Relaxed crystal structures

Zr3WC4 (R-3m), relaxed in r2SCAN:
{"group": "R-3m", "cell": {"a": 3.261, "c": 31.942}, "sites": [["W", "3a", 0, 0, 0], ["Zr", "3b", 0, 0, 0.5], ["Zr", "6c", 0, 0, 0.2526], ["C", "6c", 0, 0, 0.3703], ["C", "6c", 0, 0, 0.1235]]}

Zr3MoC4 (R-3m), relaxed in r2SCAN:
{"group": "R-3m", "cell": {"a": 3.265, "c": 31.904}, "sites": [["Mo", "3a", 0, 0, 0], ["Zr", "3b", 0, 0, 0.5], ["Zr", "6c", 0, 0, 0.2529], ["C", "6c", 0, 0, 0.3708], ["C", "6c", 0, 0, 0.1235]]}

ZrNbC2 (P-3m1), relaxed in r2SCAN:
{"group": "P-3m1", "cell": {"a": 3.249, "c": 15.898}, "sites": [["Nb", "1a", 0, 0, 0], ["C", "2d", "1/3", "2/3", 0.0802], ["Nb", "2d", "1/3", "2/3", 0.8407], ["C", "2c", 0, 0, 0.2392], ["Zr", "2d", "1/3", "2/3", 0.3275], ["C", "2d", "1/3", "2/3", 0.587], ["Zr", "1b", 0, 0, 0.5]]}

YZrN2 (R-3m), relaxed in LDA:
{"group": "R-3m", "cell": {"a": 3.277, "c": 16.246}, "sites": [["Y", "3a", 0, 0, 0], ["Zr", "3b", 0, 0, 0.5], ["N", "6c", 0, 0, 0.2437]]}

ZrNbC2 (P4/nmm), relaxed in r2SCAN:
{"group": "P4/nmm", "origin": 2, "cell": {"a": 3.251, "c": 9.167}, "sites": [["Nb", "2c", 0.25, 0.25, 0.1227], ["C", "2c", 0.25, 0.25, 0.3676], ["Zr", "2c", 0.25, 0.25, 0.6283], ["C", "2c", 0.25, 0.25, 0.8804]]}

ZrNbC2 (P4/mmm), relaxed in r2SCAN:
{"group": "P4/mmm", "cell": {"a": 3.25, "c": 4.576}, "sites": [["Nb", "1a", 0, 0, 0], ["Zr", "1d", 0.5, 0.5, 0.5], ["C", "1c", 0.5, 0.5, 0], ["C", "1b", 0, 0, 0.5]]}

ZrNbC2 (P4/mmm), relaxed in r2SCAN:
{"group": "P4/mmm", "cell": {"a": 3.252, "c": 13.763}, "sites": [["Nb", "1a", 0, 0, 0], ["C", "1c", 0.5, 0.5, 0], ["Nb", "2h", 0.5, 0.5, 0.1619], ["C", "2g", 0, 0, 0.1608], ["Zr", "2g", 0, 0, 0.3284], ["C", "2h", 0.5, 0.5, 0.3258], ["Zr", "1d", 0.5, 0.5, 0.5], ["C", "1b", 0, 0, 0.5]]}

ZrTaC2 (P4/nmm), relaxed in r2SCAN:
{"group": "P4/nmm", "origin": 2, "cell": {"a": 3.24, "c": 9.153}, "sites": [["Ta", "2c", 0.25, 0.25, 0.1255], ["C", "2c", 0.25, 0.25, 0.3649], ["Zr", "2c", 0.25, 0.25, 0.6271], ["C", "2c", 0.25, 0.25, 0.8815]]}
